Relaxed point defects in SrWO4 (I41/a)

Each is one defect in a periodic cell, named by the atoms that it adds and removes. Nearby atoms may have rearranged, and its site needn't be the most stable one. Unless it was free, the lattice is the bulk crystal's, which may come from another functional.

Fe in place of one Sr atom (FeO40Sr9W10, atomic moments summing to 3.9 μB), loosely relaxed in r2SCAN:
60
Lattice="-8.1479 -2.716 5.9669 -8.1479 -2.716 -5.9669 2.716 -8.1479 5.9669" pbc="T T T"
O -6.245 -2.655 -3.544
O -7.348 -5.305 -2.523
Sr -5.479 -6.812 -1.459
W -8.157 -4.091 -1.469
O -6.914 -8.706 -0.532
O -9.422 -4.91 -0.481
O -3.985 -4.891 -0.478
O -6.869 -3.283 -0.508
O -3.945 -7.627 0.508
O -12.341 -6.091 0.501
O -6.881 -5.974 0.486
O -4.02 -2.139 0.518
O -1.488 -0.654 0.456
O -9.441 -7.585 0.562
Sr -10.886 -9.527 1.473
Fe -4.56 -9.32 1.51
W -13.624 -6.773 1.534
W -2.674 -6.773 1.493
W -8.16 -6.736 1.496
Sr -10.845 -4.078 1.505
Sr -5.454 -4.03 1.484
W -2.728 -1.358 1.497
O -8.953 -10.935 2.474
O -12.847 -8.064 2.494
O -1.892 -8.015 2.515
O -3.511 -5.522 2.452
O -8.942 -5.44 2.456
O -1.984 -2.667 2.484
O -7.393 -2.616 2.535
O -7.363 -7.862 2.618
O -4.712 -8.213 3.181
O -6.232 -10.998 3.519
O -10.133 -8.098 3.474
O -11.699 -5.552 3.473
O -6.208 -5.453 3.453
O -0.797 -5.502 3.456
O -11.643 -10.943 3.556
O -4.758 -2.65 3.605
W -5.477 -6.89 4.225
Sr -8.109 -9.519 4.398
Sr -2.711 -9.488 4.512
W -10.889 -6.818 4.463
W -0.017 -6.781 4.461
Sr -2.729 -4.11 4.475
Sr -8.169 -4.036 4.511
W -10.896 -12.199 4.577
O -4.153 -6.239 5.219
O -6.663 -7.587 5.356
O -9.585 -6.054 5.417
O -9.561 -11.444 5.49
O -1.299 -7.551 5.456
O -12.18 -12.89 5.682
O -6.711 -10.289 6.468
O -4.136 -8.781 6.502
O -9.555 -8.729 6.466
O -6.706 -4.838 6.485
Sr -8.144 -6.771 7.44
W -5.445 -9.514 7.473
O -6.203 -8.194 8.417
O -7.366 -10.768 9.438

Fe in place of one Sr atom (FeO40Sr9W10, charge +2, atomic moments summing to 3.8 μB), loosely relaxed in r2SCAN:
60
Lattice="-8.1479 -2.716 5.9669 -8.1479 -2.716 -5.9669 2.716 -8.1479 5.9669" pbc="T T T"
O -6.39 -2.42 -3.762
O -7.388 -5.205 -2.606
Sr -5.615 -6.799 -1.496
W -8.221 -4.057 -1.497
O -6.901 -3.26 -0.573
O -3.961 -4.984 -0.45
O -9.454 -4.93 -0.501
O -6.347 -8.948 0.277
O -3.858 -7.752 0.319
O -1.582 -0.559 0.384
O -12.377 -6.13 0.48
O -6.943 -5.992 0.505
O -4.05 -2.158 0.486
O -9.464 -7.61 0.666
Fe -4.798 -9.333 1.202
W -2.666 -6.756 1.343
Sr -5.493 -3.992 1.435
Sr -10.99 -9.526 1.497
W -13.678 -6.693 1.544
Sr -10.854 -3.993 1.526
W -2.778 -1.383 1.471
W -8.227 -6.675 1.553
O -3.441 -5.51 2.34
O -1.931 -7.928 2.446
O -2.011 -2.685 2.433
O -9.021 -11.012 2.475
O -12.928 -7.977 2.526
O -9.015 -5.351 2.458
O -7.438 -2.617 2.534
O -4.9 -8.335 2.736
O -7.407 -7.733 2.749
O -6.187 -5.421 3.425
O -6.317 -10.978 3.492
O -11.657 -10.935 3.535
O -10.178 -8.042 3.454
O -11.855 -5.557 3.462
O -4.816 -2.628 3.653
W -5.597 -7.013 3.961
O 0.033 -5.437 4.276
Sr -8.161 -9.531 4.389
Sr -2.753 -9.367 4.461
W -10.969 -6.798 4.452
Sr -2.694 -4.163 4.489
Sr -8.122 -4.141 4.479
W -10.925 -12.154 4.59
O -4.099 -6.597 4.816
W 0.381 -6.966 5.094
O -6.627 -7.607 5.276
O -9.663 -6.018 5.395
O -9.561 -11.439 5.481
O -1.226 -7.547 5.61
O -12.268 -12.941 5.665
O -6.723 -10.28 6.45
O -4.077 -8.824 6.49
O -9.451 -8.705 6.467
O -6.692 -4.823 6.485
W -5.427 -9.512 7.431
Sr -8.077 -6.766 7.396
O -6.136 -8.136 8.322
O -7.265 -10.71 9.71

Fe in place of one Sr atom (FeO40Sr9W10, charge -2, atomic moments summing to 2 μB), loosely relaxed in r2SCAN:
60
Lattice="-8.1479 -2.716 5.9669 -8.1479 -2.716 -5.9669 2.716 -8.1479 5.9669" pbc="T T T"
O -6.187 -2.752 -3.543
O -7.418 -5.399 -2.474
Sr -5.495 -6.824 -1.478
W -8.158 -4.15 -1.414
O -7.061 -8.645 -0.595
O -4.036 -4.785 -0.484
O -6.86 -3.31 -0.487
O -9.403 -4.969 -0.405
O -4.081 -7.387 0.38
O -1.616 -0.65 0.353
O -9.507 -7.587 0.533
O -12.267 -6.049 0.513
O -6.903 -5.96 0.48
O -4.118 -2.125 0.555
Fe -3.414 -9.148 1.147
Sr -10.893 -9.511 1.527
W -13.608 -6.793 1.454
W -2.772 -6.758 1.49
W -8.209 -6.736 1.456
Sr -10.871 -4.069 1.462
W -2.782 -1.352 1.472
Sr -5.462 -4.074 1.562
O -8.935 -10.877 2.416
O -2.061 -8.295 2.354
O -2.001 -2.652 2.449
O -12.869 -8.05 2.496
O -7.469 -7.903 2.541
O -8.964 -5.455 2.466
O -3.598 -5.532 2.543
O -7.419 -2.636 2.491
O -0.929 -5.619 3.359
O -10.165 -8.08 3.495
O -11.66 -5.483 3.503
O -6.259 -5.462 3.544
O -6.262 -11.08 3.588
O -11.61 -10.917 3.619
O -4.663 -8.013 3.564
O -4.731 -2.701 3.653
Sr -8.08 -9.484 4.391
W -0.108 -6.814 4.428
Sr -2.801 -9.535 4.483
W -10.898 -6.778 4.477
W -5.472 -6.753 4.511
Sr -2.769 -4.078 4.475
Sr -8.164 -3.985 4.527
W -10.807 -12.172 4.639
O -9.27 -11.436 5.3
O -1.411 -7.572 5.409
O -6.728 -7.572 5.505
O -9.593 -6.038 5.454
O -4.214 -5.983 5.541
O -12.2 -12.988 5.57
O -6.694 -10.291 6.45
O -9.59 -8.774 6.467
O -4.157 -8.732 6.515
O -6.758 -4.876 6.468
Sr -8.207 -6.796 7.448
W -5.457 -9.504 7.47
O -6.246 -8.221 8.443
O -7.421 -10.784 9.417

Fe in place of one Sr atom (FeO40Sr9W10, charge -4, atomic moments summing to 2 μB), loosely relaxed in r2SCAN:
60
Lattice="-8.1479 -2.716 5.9669 -8.1479 -2.716 -5.9669 2.716 -8.1479 5.9669" pbc="T T T"
O -6.037 -2.465 -3.796
O -7.416 -5.425 -2.411
Sr -5.465 -6.842 -1.455
W -8.131 -4.174 -1.353
O -7.036 -8.764 -0.635
O -4.085 -4.827 -0.554
O -6.813 -3.304 -0.48
O -14.617 -5.274 -0.409
O -9.38 -4.965 -0.327
O -6.963 -5.935 0.437
O -1.587 -0.727 0.363
O -9.524 -7.595 0.532
O -12.124 -6.002 0.497
O -4.111 -2.153 0.521
O -4.458 -7.343 0.729
Fe -3.741 -9.084 0.772
W -13.652 -6.703 1.254
W -8.252 -6.712 1.438
Sr -10.956 -9.48 1.525
Sr -10.972 -4.017 1.485
W -2.801 -1.363 1.464
W -2.787 -6.972 1.592
Sr -5.389 -4.137 1.572
O -8.916 -10.834 2.361
O -12.877 -7.93 2.399
O -2 -2.643 2.449
O -7.484 -7.894 2.496
O -9.013 -5.455 2.476
O -7.389 -2.682 2.467
O -3.592 -5.609 2.589
O -1.714 -7.862 2.838
O -10.166 -8.081 3.446
O -6.307 -5.505 3.491
O -0.806 -5.389 3.491
O -4.719 -2.709 3.543
O -6.218 -11.108 3.619
O -4.685 -8.076 3.588
O -11.619 -5.413 3.56
O -11.552 -10.91 3.695
Sr -8.079 -9.484 4.362
Sr -2.783 -9.526 4.409
W -10.933 -6.805 4.442
W -0.145 -6.829 4.357
W -5.488 -6.769 4.471
Sr -8.153 -4.045 4.526
Sr -2.795 -4.049 4.451
W -10.678 -12.174 4.694
O -9.03 -11.568 5.137
O -6.746 -7.586 5.463
O -1.358 -7.564 5.475
O -9.627 -6.154 5.472
O -4.265 -5.98 5.521
O -6.683 -10.279 6.44
O -9.677 -8.987 6.447
O -4.132 -8.762 6.511
O -6.915 -4.965 6.545
W -5.428 -9.536 7.473
Sr -8.212 -6.816 7.465
O -6.169 -8.207 8.423
O -7.303 -10.745 9.384

Fe in place of one Sr atom (FeO40Sr9W10, charge -3, atomic moments summing to 1.1 μB), loosely relaxed in r2SCAN:
60
Lattice="-8.1479 -2.716 5.9669 -8.1479 -2.716 -5.9669 2.716 -8.1479 5.9669" pbc="T T T"
O -5.915 -2.296 -3.774
Fe -7.605 -2.846 -3.496
O -7.451 -5.826 -2.204
W -8.057 -4.211 -1.659
Sr -5.418 -6.894 -1.376
O -7.029 -8.717 -0.642
O -9.517 -4.76 -0.612
O -6.819 -3.403 -0.58
O -3.979 -4.789 -0.451
O -9.434 -7.526 0.538
O -3.809 -7.475 0.467
O -12.327 -6.05 0.493
O -1.499 -0.62 0.486
O -6.78 -6.059 0.618
O -3.939 -2.06 0.577
Sr -10.92 -4.123 1.415
Sr -10.898 -9.449 1.477
W -13.726 -6.744 1.464
W -8.156 -6.744 1.535
W -2.636 -6.713 1.534
Sr -5.425 -4.051 1.479
W -2.677 -1.306 1.616
O -1.939 -2.751 2.418
O -7.374 -2.65 2.45
O -9.062 -10.88 2.488
O -1.856 -7.987 2.543
O -8.944 -5.418 2.457
O -3.513 -5.447 2.463
O -13.01 -7.974 2.564
O -7.504 -7.949 2.643
O -6.561 -11.195 3.282
O -0.884 -5.551 3.342
O -11.676 -10.905 3.437
O -4.591 -2.58 3.405
O -10.192 -8.064 3.471
O -4.671 -7.986 3.549
O -6.216 -5.456 3.498
O -11.615 -5.447 3.551
W -10.829 -12.175 4.394
Sr -8.1 -9.536 4.436
W -0.096 -6.818 4.351
Sr -2.745 -9.482 4.462
W -10.861 -6.76 4.496
W -5.451 -6.731 4.518
Sr -8.173 -4.003 4.497
Sr -2.682 -4.015 4.49
O -12.084 -13.001 5.315
O -9.576 -11.414 5.427
O -1.365 -7.527 5.406
O -9.501 -6.045 5.408
O -6.674 -7.608 5.513
O -4.099 -6.011 5.455
O -6.647 -4.951 6.278
O -6.724 -10.273 6.462
O -4.139 -8.752 6.473
O -9.509 -8.676 6.476
W -5.44 -9.516 7.44
Sr -8.098 -6.747 7.466
O -6.203 -8.254 8.45
O -7.379 -10.821 9.395

Fe in place of one Sr atom (FeO40Sr9W10, charge -1, atomic moments summing to 2.9 μB), loosely relaxed in r2SCAN:
60
Lattice="-8.1479 -2.716 5.9669 -8.1479 -2.716 -5.9669 2.716 -8.1479 5.9669" pbc="T T T"
O -6.198 -2.639 -3.536
O -7.377 -5.34 -2.501
Sr -5.497 -6.843 -1.475
W -8.17 -4.128 -1.433
O -7.022 -8.716 -0.636
O -4.036 -4.84 -0.517
O -6.879 -3.301 -0.487
O -9.43 -4.948 -0.439
O -3.977 -7.49 0.398
O -1.53 -0.695 0.439
O -12.329 -6.073 0.493
O -6.901 -5.995 0.473
O -4.043 -2.163 0.54
O -9.492 -7.577 0.568
Sr -10.887 -9.514 1.471
Fe -4.042 -9.067 1.504
W -13.627 -6.752 1.512
W -8.193 -6.74 1.488
Sr -10.879 -4.068 1.502
Sr -5.457 -4.091 1.486
W -2.746 -1.38 1.509
W -2.704 -6.822 1.57
O -8.959 -10.942 2.479
O -12.868 -8.04 2.492
O -3.573 -5.551 2.495
O -8.95 -5.437 2.466
O -1.978 -2.685 2.482
O -7.374 -2.618 2.522
O -7.426 -7.888 2.591
O -1.827 -8.023 2.667
O -4.649 -8.135 3.332
O -0.873 -5.505 3.406
O -11.645 -10.935 3.481
O -10.157 -8.119 3.481
O -11.667 -5.527 3.469
O -6.221 -5.466 3.483
O -4.711 -2.664 3.512
O -6.269 -11.053 3.566
W -5.442 -6.841 4.329
Sr -8.101 -9.506 4.405
W -0.098 -6.825 4.371
W -10.842 -12.191 4.473
Sr -2.715 -9.526 4.543
W -10.899 -6.818 4.455
Sr -2.742 -4.108 4.472
Sr -8.17 -4.011 4.516
O -9.499 -11.462 5.402
O -6.666 -7.581 5.402
O -9.588 -6.088 5.429
O -4.169 -6.122 5.358
O -1.323 -7.572 5.456
O -12.084 -12.876 5.588
O -6.697 -10.31 6.461
O -9.555 -8.837 6.507
O -4.152 -8.766 6.489
O -6.743 -4.811 6.492
Sr -8.173 -6.795 7.432
W -5.445 -9.522 7.466
O -6.225 -8.209 8.402
O -7.341 -10.792 9.402

Fe in place of one Sr atom (FeO112Sr27W28, charge +1, atomic moments summing to 4.8 μB), loosely relaxed in r2SCAN:
168
Lattice="0 -5.432 -11.9339 -2.716 13.5799 -5.9669 13.5799 -2.716 5.9669" pbc="T T T"
W -0.121 6.905 -16.431
O -0.993 8.332 -15.648
O 0.69 5.696 -15.4
O -1.941 5.606 -14.528
O 3.449 5.547 -14.43
Sr -0.06 -1.355 -13.41
Sr -0.026 4.121 -13.443
Sr 5.423 4.088 -13.418
W 2.685 6.827 -13.439
O -1.451 7.578 -12.51
O 1.466 0.498 -12.416
O 3.974 2.097 -12.45
O 1.424 6.041 -12.448
O 3.983 7.564 -12.449
O 6.892 5.994 -12.323
O 9.279 4.867 -11.567
O 1.484 -2.312 -11.49
O 1.426 3.308 -11.465
O 1.436 8.737 -11.464
O 4.024 -0.622 -11.436
O 6.809 3.282 -11.398
O 3.98 4.834 -11.427
O -1.444 4.854 -11.445
O -1.412 10.196 -11.415
Fe 0.504 -3.844 -10.679
W 2.744 -1.405 -10.489
Sr -0.003 1.41 -10.471
W 8.095 4.09 -10.456
Sr -0.023 6.801 -10.46
W 8.162 -1.399 -10.399
Sr 5.438 1.343 -10.442
W 2.699 4.058 -10.448
Sr 5.375 6.785 -10.394
O 3.521 -2.623 -9.455
O 1.914 -0.153 -9.542
O 3.456 2.755 -9.475
O 8.918 2.826 -9.492
O 1.923 5.333 -9.458
O -1.98 8.187 -9.451
O 8.943 -2.683 -9.413
O 7.38 -0.11 -9.431
O 7.325 5.354 -9.448
O 3.443 8.233 -9.447
O 0.657 -2.817 -8.952
O 4.614 -5.47 -8.466
O 4.651 -0.13 -8.479
O 0.768 2.78 -8.453
O 10.044 5.377 -8.486
O 0.751 8.211 -8.454
O -0.766 10.767 -8.465
O 6.254 -2.667 -8.443
O 11.648 -2.602 -8.439
O 10.073 -0.074 -8.436
O 6.181 2.775 -8.441
O 4.619 5.319 -8.434
O -0.773 5.353 -8.436
O 6.169 8.243 -8.417
O 10.604 -5.475 -7.909
W -0.1 -1.53 -7.807
Sr 2.664 -4.046 -7.482
W 5.453 -1.386 -7.478
Sr 2.693 1.282 -7.507
Sr 8.136 1.369 -7.464
W -0.002 4.062 -7.464
W 10.821 4.108 -7.518
Sr 8.116 6.751 -7.47
W -0.004 9.493 -7.462
Sr 8.256 -4.128 -7.37
W 10.857 -1.343 -7.444
W 5.399 4.043 -7.447
Sr 2.692 6.78 -7.449
W 5.41 9.515 -7.416
W 11.137 -6.89 -6.974
O 1.298 -0.959 -6.864
O 4.179 -2.164 -6.49
O 6.7 -0.585 -6.475
O 12.142 -0.563 -6.471
O 4.123 3.253 -6.465
O 9.569 3.295 -6.518
O 1.272 4.813 -6.456
O 6.67 4.819 -6.455
O -1.291 8.736 -6.472
O 1.282 10.264 -6.482
O 9.611 -2.149 -6.439
O 4.128 8.745 -6.429
O 12.518 -6.188 -5.869
O 6.742 -3.327 -5.458
O 4.104 0.554 -5.468
O 9.58 0.584 -5.471
O 1.302 1.972 -5.517
O 6.694 2.104 -5.465
O 4.135 6.008 -5.456
O 9.569 6.001 -5.478
O 1.259 7.549 -5.456
O 6.695 7.569 -5.461
O -1.279 11.445 -5.509
O 12.181 -3.299 -5.41
O -1.287 6.014 -5.428
O 9.698 -4.93 -5.308
W 5.423 -4.071 -4.496
Sr 2.677 -1.398 -4.526
Sr 8.117 -1.333 -4.468
W -0.003 1.33 -4.476
W 5.392 1.343 -4.498
W 10.858 1.366 -4.486
Sr 2.69 4.044 -4.477
Sr 8.138 4.058 -4.488
W 5.412 6.795 -4.475
W 10.852 6.755 -4.481
Sr 2.676 9.518 -4.465
Sr 8.169 9.496 -4.476
W 10.902 -4.001 -4.365
W -0.01 6.794 -4.445
O 4.65 -2.778 -3.523
O 10.064 -2.677 -3.508
O 0.745 0.029 -3.497
O 6.137 0.077 -3.478
O 11.633 0.102 -3.484
O 4.636 2.618 -3.495
O 10.087 2.641 -3.495
O -0.664 2.697 -3.529
O 6.199 5.526 -3.484
O -0.777 8.101 -3.486
O 4.639 8.069 -3.479
O 10.096 8.062 -3.51
O 6.236 10.918 -3.475
O 0.765 5.519 -3.448
O 11.677 -5.093 -3.18
O 12.798 -2.73 -2.505
O 8.902 0.083 -2.469
O 7.385 2.64 -2.461
O 3.484 5.5 -2.491
O 8.904 5.501 -2.496
O 1.903 8.052 -2.469
O 7.389 8.094 -2.476
O 7.36 -2.79 -2.446
O 3.382 0.055 -2.396
O 1.95 2.604 -2.428
Sr 5.416 -1.372 -1.489
Sr 10.864 -1.335 -1.474
W 8.15 1.359 -1.469
Sr 5.463 4.069 -1.516
Sr 10.856 4.06 -1.48
W 2.695 6.765 -1.502
W 8.137 6.782 -1.509
Sr 10.869 9.438 -1.499
W 2.689 1.354 -1.401
O 12.388 -4.919 -0.605
O 9.414 -3.283 -0.472
O 6.875 0.572 -0.483
O 12.317 0.575 -0.485
O 4.011 2.127 -0.48
O 9.446 2.1 -0.48
O 6.858 6.017 -0.517
O 9.426 7.524 -0.513
O 1.35 0.627 -0.366
O 6.839 -2.101 0.544
O 12.265 -2.145 0.544
O 3.89 -0.531 0.471
O 6.888 3.281 0.523
O 9.429 4.805 0.538
O 9.476 -0.601 0.569
W 8.175 -1.39 1.512
Sr 5.508 1.331 1.517
Sr 10.905 1.339 1.536
Sr 10.84 6.772 1.487
O 7.511 -0.095 2.559
O 11.757 -2.542 3.695

Fe in place of one Sr atom (FeO40Sr9W10, charge +2, atomic moments summing to 3.9 μB), loosely relaxed in HSE06:
60
Lattice="-8.1479 -2.716 5.9669 -8.1479 -2.716 -5.9669 2.716 -8.1479 5.9669" pbc="T T T"
O -6.39 -2.421 -3.77
O -7.398 -5.206 -2.604
Sr -5.618 -6.793 -1.494
W -8.221 -4.056 -1.501
O -6.906 -3.267 -0.579
O -3.96 -4.976 -0.455
O -9.452 -4.921 -0.51
O -6.349 -8.951 0.265
O -3.856 -7.749 0.333
O -1.585 -0.566 0.386
O -12.384 -6.138 0.482
O -6.946 -5.998 0.511
O -4.048 -2.154 0.494
O -9.461 -7.606 0.67
Fe -4.803 -9.325 1.2
W -2.663 -6.759 1.35
Sr -5.497 -3.991 1.43
Sr -10.986 -9.531 1.5
W -13.685 -6.692 1.541
Sr -10.846 -3.996 1.525
W -2.778 -1.383 1.47
W -8.226 -6.677 1.552
O -3.428 -5.51 2.339
O -1.927 -7.925 2.448
O -2.016 -2.683 2.426
O -9.012 -11.016 2.472
O -12.937 -7.972 2.516
O -9.009 -5.355 2.451
O -7.445 -2.613 2.531
O -4.893 -8.332 2.747
O -7.411 -7.731 2.745
O -6.178 -5.426 3.427
O -6.312 -10.977 3.495
O -11.651 -10.937 3.545
O -10.188 -8.04 3.458
O -11.849 -5.56 3.465
O -4.826 -2.621 3.659
W -5.594 -7.013 3.96
O 0.029 -5.45 4.275
Sr -8.16 -9.532 4.386
Sr -2.751 -9.371 4.466
W -10.971 -6.798 4.451
Sr -2.688 -4.155 4.491
Sr -8.127 -4.148 4.474
W -10.924 -12.15 4.592
O -4.103 -6.599 4.814
W 0.381 -6.968 5.094
O -6.623 -7.603 5.266
O -9.666 -6.027 5.389
O -9.564 -11.447 5.48
O -1.221 -7.541 5.607
O -12.27 -12.936 5.662
O -6.72 -10.271 6.457
O -4.08 -8.828 6.494
O -9.453 -8.713 6.474
O -6.692 -4.817 6.483
W -5.427 -9.51 7.434
Sr -8.075 -6.766 7.394
O -6.132 -8.138 8.321
O -7.269 -10.711 9.718

Fe in place of one Sr atom (FeO40Sr9W10, charge +1, atomic moments summing to 4.8 μB), loosely relaxed in HSE06:
60
Lattice="-8.1479 -2.716 5.9669 -8.1479 -2.716 -5.9669 2.716 -8.1479 5.9669" pbc="T T T"
O -6.254 -2.533 -3.618
O -7.312 -5.212 -2.579
Sr -5.506 -6.8 -1.464
W -8.154 -4.04 -1.511
O -9.42 -4.862 -0.544
O -6.87 -3.263 -0.536
O -6.827 -8.748 -0.441
O -3.942 -4.958 -0.442
O -3.976 -7.719 0.534
O -12.35 -6.144 0.515
O -6.888 -5.968 0.495
O -3.978 -2.136 0.51
O -1.429 -0.632 0.509
O -9.409 -7.578 0.568
Sr -10.885 -9.53 1.485
Fe -4.608 -9.349 1.482
W -2.684 -6.771 1.454
W -8.151 -6.726 1.508
Sr -10.826 -4.06 1.513
Sr -5.465 -3.999 1.472
W -2.704 -1.352 1.498
W -13.627 -6.766 1.559
O -3.487 -5.529 2.42
O -8.952 -5.435 2.441
O -8.943 -10.956 2.48
O -12.857 -8.066 2.486
O -1.956 -8.006 2.486
O -1.979 -2.655 2.489
O -7.42 -2.61 2.549
O -7.34 -7.84 2.64
O -4.77 -8.297 3.064
O -6.207 -5.454 3.437
O -6.196 -10.928 3.479
O -10.137 -8.088 3.479
O -11.756 -5.6 3.481
O -11.644 -10.946 3.579
O -0.723 -5.482 3.55
O -4.797 -2.653 3.64
W -5.526 -6.938 4.133
Sr -8.124 -9.532 4.397
Sr -2.692 -9.45 4.549
W -10.904 -6.833 4.475
W 0.032 -6.766 4.548
Sr -8.186 -4.06 4.505
Sr -2.713 -4.116 4.468
W -10.93 -12.205 4.593
O -4.161 -6.359 5.084
O -6.666 -7.583 5.316
O -9.602 -6.054 5.405
O -9.607 -11.471 5.515
O -1.267 -7.535 5.506
O -12.236 -12.892 5.706
O -6.711 -10.267 6.479
O -4.127 -8.788 6.53
O -9.533 -8.749 6.475
O -6.675 -4.824 6.5
W -5.446 -9.505 7.484
Sr -8.139 -6.776 7.451
O -6.197 -8.186 8.423
O -7.4 -10.761 9.493

Fe in place of one Sr atom (FeO40Sr9W10, atomic moments summing to 3.9 μB), loosely relaxed in HSE06:
60
Lattice="-8.1479 -2.716 5.9669 -8.1479 -2.716 -5.9669 2.716 -8.1479 5.9669" pbc="T T T"
O -6.231 -2.671 -3.542
O -7.364 -5.311 -2.516
Sr -5.477 -6.809 -1.461
W -8.156 -4.082 -1.481
O -6.895 -8.724 -0.519
O -9.427 -4.881 -0.503
O -3.984 -4.876 -0.481
O -6.871 -3.294 -0.516
O -3.957 -7.61 0.516
O -12.333 -6.095 0.505
O -6.882 -5.991 0.491
O -4.014 -2.13 0.523
O -1.477 -0.658 0.463
O -9.437 -7.574 0.556
Sr -10.881 -9.523 1.477
Fe -4.656 -9.341 1.51
W -13.62 -6.77 1.523
W -2.681 -6.773 1.485
W -8.159 -6.745 1.496
Sr -10.839 -4.071 1.504
Sr -5.457 -4.035 1.483
W -2.723 -1.356 1.492
O -8.936 -5.451 2.45
O -3.487 -5.513 2.447
O -8.935 -10.935 2.467
O -12.859 -8.054 2.489
O -1.926 -8.026 2.493
O -1.986 -2.657 2.477
O -7.411 -2.619 2.519
O -7.383 -7.894 2.596
O -4.718 -8.198 3.225
O -6.195 -5.471 3.447
O -6.216 -10.984 3.509
O -10.142 -8.097 3.479
O -11.677 -5.549 3.484
O -0.772 -5.5 3.482
O -11.638 -10.948 3.555
O -4.766 -2.649 3.601
W -5.464 -6.881 4.254
Sr -8.108 -9.519 4.398
Sr -2.705 -9.492 4.512
W -10.884 -6.819 4.467
W -0.007 -6.78 4.479
Sr -2.721 -4.101 4.472
Sr -8.169 -4.047 4.503
W -10.898 -12.203 4.571
O -4.15 -6.224 5.242
O -6.666 -7.579 5.356
O -9.583 -6.06 5.417
O -9.569 -11.457 5.486
O -1.292 -7.545 5.462
O -12.182 -12.899 5.652
O -6.711 -10.271 6.473
O -4.134 -8.784 6.501
O -9.558 -8.736 6.466
O -6.709 -4.829 6.486
Sr -8.143 -6.775 7.444
W -5.443 -9.507 7.468
O -6.192 -8.194 8.414
O -7.383 -10.77 9.455

Fe in place of one Sr atom (FeO40Sr9W10, charge -1, atomic moments summing to 2.9 μB), loosely relaxed in HSE06:
60
Lattice="-8.1479 -2.716 5.9669 -8.1479 -2.716 -5.9669 2.716 -8.1479 5.9669" pbc="T T T"
O -6.191 -2.652 -3.536
O -7.387 -5.337 -2.498
Sr -5.497 -6.838 -1.476
W -8.166 -4.118 -1.441
O -7.014 -8.727 -0.627
O -9.43 -4.925 -0.455
O -4.03 -4.824 -0.518
O -6.875 -3.309 -0.495
O -3.991 -7.468 0.387
O -1.522 -0.695 0.445
O -12.33 -6.081 0.499
O -6.904 -6.007 0.48
O -4.033 -2.149 0.542
O -9.489 -7.568 0.566
Sr -10.877 -9.511 1.473
Fe -4.133 -9.068 1.495
W -13.626 -6.754 1.509
W -8.193 -6.745 1.488
Sr -10.872 -4.059 1.505
Sr -5.452 -4.098 1.487
W -2.739 -1.375 1.507
W -2.711 -6.83 1.565
O -8.946 -10.944 2.478
O -12.877 -8.035 2.487
O -3.569 -5.562 2.504
O -8.943 -5.445 2.462
O -1.979 -2.677 2.474
O -7.383 -2.62 2.513
O -7.442 -7.903 2.578
O -1.833 -8.033 2.652
O -4.668 -8.131 3.372
O -0.851 -5.502 3.422
O -11.638 -10.943 3.473
O -10.163 -8.117 3.485
O -11.651 -5.528 3.475
O -6.218 -5.474 3.491
O -4.712 -2.668 3.505
O -6.255 -11.041 3.563
Sr -8.103 -9.508 4.41
W -5.441 -6.831 4.352
W -0.09 -6.822 4.381
W -10.843 -12.2 4.459
Sr -2.705 -9.521 4.54
W -10.894 -6.817 4.456
Sr -2.737 -4.105 4.468
Sr -8.173 -4.018 4.513
O -9.519 -11.479 5.402
O -6.672 -7.569 5.404
O -9.586 -6.093 5.428
O -4.171 -6.119 5.373
O -1.317 -7.564 5.455
O -12.084 -12.89 5.553
O -6.691 -10.295 6.465
O -9.558 -8.854 6.505
O -4.147 -8.769 6.491
O -6.741 -4.804 6.493
Sr -8.177 -6.803 7.437
W -5.436 -9.517 7.464
O -6.214 -8.212 8.399
O -7.347 -10.793 9.418

Fe in place of one Sr atom (FeO40Sr9W10, charge -2, atomic moments summing to 2 μB), relaxed in HSE06:
60
Lattice="-8.1479 -2.716 5.9669 -8.1479 -2.716 -5.9669 2.716 -8.1479 5.9669" pbc="T T T"
O -6.219 -2.836 -3.494
O -7.385 -5.41 -2.455
Sr -5.409 -6.854 -1.367
W -8.143 -4.14 -1.439
O -7.085 -8.648 -0.644
O -4.024 -4.756 -0.492
O -6.865 -3.315 -0.489
O -9.408 -4.919 -0.438
O -1.585 -0.64 0.372
O -9.502 -7.566 0.521
O -3.876 -7.365 0.5
O -6.902 -5.989 0.512
O -12.32 -6.067 0.554
O -4.085 -2.104 0.558
Fe -3.662 -9.26 1.139
Sr -10.926 -4.046 1.449
Sr -10.88 -9.522 1.521
W -13.604 -6.851 1.509
W -8.217 -6.744 1.474
W -2.754 -1.343 1.477
W -2.601 -6.584 1.628
Sr -5.457 -4.071 1.562
O -2.157 -8.342 2.288
O -8.922 -10.883 2.421
O -12.86 -8.129 2.501
O -7.501 -7.932 2.542
O -8.987 -5.464 2.459
O -7.429 -2.633 2.49
O -1.979 -2.636 2.456
O -3.614 -5.425 2.592
O -0.991 -5.663 3.292
O -10.17 -8.077 3.503
O -4.681 -8.046 3.517
O -11.663 -5.5 3.487
O -6.279 -5.484 3.519
O -6.227 -11.066 3.561
O -11.632 -10.902 3.581
O -4.759 -2.708 3.663
Sr -8.089 -9.495 4.417
W -0.13 -6.815 4.393
Sr -2.789 -9.525 4.469
W -10.886 -6.768 4.475
W -5.449 -6.763 4.459
Sr -8.18 -4.013 4.503
Sr -2.786 -4.033 4.489
W -10.852 -12.169 4.595
O -9.339 -11.454 5.295
O -1.406 -7.561 5.391
O -9.588 -6.019 5.442
O -12.293 -12.975 5.482
O -6.685 -7.555 5.478
O -4.198 -6.006 5.493
O -6.697 -10.272 6.47
O -9.442 -8.705 6.501
O -4.15 -8.74 6.516
O -6.737 -4.865 6.478
Sr -8.151 -6.769 7.444
W -5.451 -9.497 7.473
O -6.236 -8.232 8.458
O -7.464 -10.807 9.419
